Relaxed point defects in RbIF4 (I4/mcm)

Each is one defect in a periodic cell, named by the atoms that it adds and removes. Nearby atoms may have rearranged, and its site needn't be the most stable one. Unless it was free, the lattice is the bulk crystal's, which may come from another functional.

One interstitial H atom (F40HI10Rb10, charge +1), loosely relaxed in r2SCAN+rVV10:
61
Lattice="0 0 11.6525 -9.7059 -3.2353 5.8263 3.2353 -9.7059 5.8263" pbc="T T T"
Rb -0.036 -0.044 2.929
F 1.14 -4.336 4.402
F -0.92 -2.331 4.39
I 0.114 -3.298 5.838
I -6.541 -3.073 5.871
F 2.203 -7.491 7.06
F -0.979 -8.727 7.235
F -4.32 -7.573 7.207
F -2.298 -5.538 7.216
F -0.92 -2.282 7.249
F -8.731 -5.492 7.258
F 1.142 -4.263 7.321
F -5.511 -4.093 7.275
Rb -3.181 -9.735 8.692
Rb -0.095 -6.495 8.666
Rb -6.458 -6.403 8.693
Rb -3.178 -3.274 8.675
Rb -0.038 -0.023 8.734
F -5.496 -8.732 10.088
F -4.364 -11.809 10.23
F -0.943 -10.671 10.217
F 1.034 -8.611 10.165
F -2.272 -7.546 10.22
F -4.233 -5.501 10.206
F -0.997 -4.296 10.178
F -7.468 -4.189 10.171
F -5.332 -2.297 10.195
F -2.194 -1.059 10.183
I 0.079 -9.656 11.637
I -6.405 -9.626 11.637
I -0.01 -3.269 11.631
I -6.437 -3.216 11.623
I -3.238 -6.496 11.663
F -7.569 -4.13 13.05
F -0.886 -10.683 13.094
F 1.104 -8.597 13.062
F -2.247 -7.523 13.115
F -4.22 -5.436 13.094
F -0.996 -4.3 13.068
F -5.413 -2.266 13.102
F -2.215 -1.07 13.088
F -4.373 -11.841 13.164
F -5.683 -8.84 13.736
Rb -3.096 -9.765 14.632
H -6.429 -8.904 14.553
Rb -0.018 -6.456 14.561
Rb -6.457 -6.129 14.599
Rb -3.188 -3.234 14.599
F -7.224 -8.85 15.42
F -4.322 -7.52 15.95
F -0.921 -8.684 16.022
F -2.274 -5.51 16.013
F -8.721 -5.425 16.044
F 2.371 -7.371 16.106
F -5.462 -4.016 16.094
F -5.393 -10.796 16.197
I -6.482 -9.671 17.438
I -3.312 -6.528 17.421
I 0.036 -9.758 17.46
F -5.588 -10.642 18.841
F -7.44 -8.707 18.924

One interstitial H atom (F40HI10Rb10, charge -1), relaxed in r2SCAN+rVV10:
61
Lattice="0 0 11.6525 -9.7059 -3.2353 5.8263 3.2353 -9.7059 5.8263" pbc="T T T"
F 0.993 -4.267 4.366
F -1.033 -2.275 4.359
I -0.022 -3.273 5.818
I -6.553 -3.198 5.817
F -1.034 -8.746 7.243
F -4.308 -7.522 7.225
F -2.224 -5.455 7.233
F 2.046 -7.574 7.295
F -8.621 -5.4 7.291
F 0.991 -4.268 7.271
F -5.542 -4.222 7.252
F -1.037 -2.276 7.276
Rb 3.178 -9.716 8.747
Rb -3.289 -3.295 8.744
Rb -3.271 -9.598 8.838
Rb -6.453 -6.499 8.766
Rb -0.128 -6.491 8.838
F -3.938 -5.826 9.686
F -4.33 -11.897 10.19
F -1.043 -10.793 10.184
F -5.647 -8.794 10.224
F 0.988 -8.734 10.207
F -2.114 -7.625 10.217
F -7.504 -4.213 10.204
F -0.98 -4.119 10.214
F -5.55 -2.131 10.177
F -2.251 -1.067 10.177
I -6.662 -9.809 11.644
I -0.066 -9.739 11.638
I -6.535 -3.142 11.635
I 0.053 -3.141 11.643
I -3.427 -6.338 11.669
H -4.641 -5.176 11.712
F -2.067 -7.664 13.04
F -4.325 -11.901 13.103
F -1.046 -10.787 13.092
F -5.664 -8.795 13.077
F 0.978 -8.725 13.067
F -7.499 -4.222 13.065
F -0.979 -4.109 13.08
F -5.547 -2.154 13.104
F -2.258 -1.078 13.108
F -3.875 -5.9 13.686
Rb -3.271 -9.587 14.445
Rb 3.178 -9.722 14.529
Rb -6.446 -6.489 14.525
Rb -0.137 -6.48 14.455
Rb -3.288 -3.312 14.546
F -5.484 -10.713 16.011
F -7.507 -8.694 16.033
F 2.057 -7.57 15.983
F -8.625 -5.402 15.99
F -5.546 -4.214 16.027
F -1.031 -8.734 16.053
F -4.312 -7.535 16.092
F -2.208 -5.447 16.089
I -0.025 -9.76 17.471
I -6.498 -9.714 17.471
I -3.261 -6.488 17.479
F -5.485 -10.724 18.924
F -7.513 -8.706 18.914

One interstitial H atom (F40HI10Rb10, atomic moments summing to 0.8 μB), loosely relaxed in r2SCAN+rVV10:
61
Lattice="0 0 11.6525 -9.7059 -3.2353 5.8263 3.2353 -9.7059 5.8263" pbc="T T T"
Rb -0.001 -0.012 2.924
F 1.007 -4.258 4.342
F -0.987 -2.269 4.397
I -3.253 -6.471 5.84
I 0.074 -3.241 5.83
I -6.434 -3.192 5.898
F -0.953 -2.201 7.241
F -0.976 -8.689 7.27
F -4.258 -7.529 7.265
F -8.714 -5.485 7.28
F -2.228 -5.47 7.288
F -5.435 -4.223 7.336
F 1.099 -4.178 7.327
F 2.261 -7.461 7.423
Rb -3.234 -9.737 8.726
Rb -6.467 -6.52 8.747
Rb -0.017 -6.457 8.695
Rb -3.162 -3.217 8.684
F -5.621 -8.913 9.985
F -4.163 -11.962 10.201
F -1.007 -10.732 10.173
F 0.997 -8.659 10.153
F -2.274 -7.509 10.166
F -4.223 -5.437 10.158
F -7.438 -4.22 10.153
F -0.993 -4.225 10.163
F -5.321 -2.276 10.185
F -2.202 -0.998 10.191
I -6.591 -9.856 11.532
I 0.014 -9.689 11.601
I -3.268 -6.49 11.606
I -6.43 -3.217 11.599
I 0.01 -3.223 11.625
F 1.039 -8.649 12.997
F -2.305 -7.557 13.042
F -1.044 -4.234 13.028
F -7.544 -4.147 13.021
F -0.933 -10.693 13.098
F -4.222 -5.43 13.063
F -5.433 -2.251 13.087
F -2.187 -1.008 13.081
F -4.25 -11.937 13.174
F -5.63 -8.748 13.989
Rb -0.093 -6.433 14.474
Rb -3.118 -9.753 14.619
Rb 3.234 -9.705 14.554
Rb -6.449 -6.156 14.588
Rb -3.195 -3.213 14.554
H -6.321 -8.922 14.657
F 2.101 -7.497 15.554
F -7.284 -8.801 15.741
F -0.969 -8.642 16.049
F -4.264 -7.458 16.042
F -2.265 -5.44 16.049
F -5.367 -10.782 16.109
F -8.672 -5.399 16.05
F -5.327 -4.149 16.137
I -6.433 -9.731 17.468
I 0.043 -9.681 17.47
F -7.514 -8.652 18.793
F -5.476 -10.717 18.888
